Relaxed structures: R-3m Ba3P2O8(0001) on R-3c Ga2O3(01-12)

2 cells of Ba3P2O8(0001) on 2 of Ga2O3(01-12), with [1-210] along [01-1-1]; the film is strained by +3.3% and −4.6% in the plane and +0.9% along its normal. The learned potential PET-MAD placed the film on the substrate, for up to three pairs of terminations. DFT then relaxed up to 6 Å on each side of the interface, with the rest of the substrate held and the rest of the film rigid, and the same atoms of each slab alone.

The strained slab of R-3m Ba3P2O8(0001) alone (18 Ba, 48 O and 12 P atoms), relaxed in r2SCAN+rVV10:
78
Lattice="0 5.3197 0 -9.971 0 0 0 0 33.6" pbc="T T F"
Ba -3.772 2.251 7.263
Ba -8.757 4.911 7.262
O -6.181 0.84 7.628
O -1.195 1.001 7.626
O -1.195 3.501 7.628
O -6.18 3.661 7.626
O -8.995 2.251 7.786
O -4.009 4.911 7.787
P -0.515 2.251 8.219
P -5.5 4.91 8.22
Ba -7.096 2.252 9.743
Ba -2.109 4.912 9.743
O -3.748 2.25 9.8
O -0.633 2.249 9.758
O -8.734 4.91 9.8
O -5.62 4.909 9.758
P -3.796 2.25 11.34
P -8.782 4.91 11.34
O -5.274 2.25 11.816
O -0.288 4.91 11.816
O -8.069 0.845 11.887
O -3.083 0.997 11.888
O -3.083 3.505 11.887
O -8.068 3.656 11.888
Ba -0.528 2.251 12.408
Ba -5.513 4.911 12.408
Ba -7.199 2.249 14.16
Ba -2.214 4.909 14.16
O -9.597 0.84 14.679
O -4.602 1 14.675
O -4.612 3.5 14.679
O -9.588 3.66 14.675
O -2.414 2.245 14.76
O -7.4 4.904 14.76
P -3.894 2.25 15.238
P -8.879 4.91 15.238
O -7.098 2.246 16.826
O -3.948 2.25 16.771
Ba -0.54 2.25 16.798
O -8.934 4.91 16.771
Ba -5.525 4.91 16.798
O -2.112 4.906 16.826
P -7.153 2.247 18.359
P -2.168 4.907 18.359
O -8.633 2.255 18.835
O -3.648 4.915 18.835
O -1.458 0.837 18.922
O -6.438 0.997 18.92
O -6.444 3.497 18.922
O -1.452 3.657 18.92
Ba -3.851 2.251 19.438
Ba -8.837 4.911 19.438
Ba -0.552 2.249 21.19
Ba -5.537 4.909 21.19
O -2.95 0.84 21.709
O -7.926 1 21.705
O -7.936 3.5 21.709
O -2.941 3.66 21.705
O -5.738 2.245 21.79
O -0.752 4.904 21.79
P -7.219 2.25 22.26
P -2.233 4.91 22.26
O -7.269 2.25 23.799
O -0.418 2.245 23.826
O -5.404 4.905 23.826
O -2.284 4.91 23.799
Ba -3.915 2.252 23.853
Ba -8.901 4.911 23.853
P -0.529 2.249 25.365
P -5.515 4.909 25.365
O -2.019 2.249 25.804
O -7.004 4.909 25.804
O -4.835 0.84 25.952
O -9.816 1.002 25.957
O -9.82 3.5 25.952
O -4.831 3.662 25.957
Ba -7.239 2.249 26.344
Ba -2.254 4.909 26.344
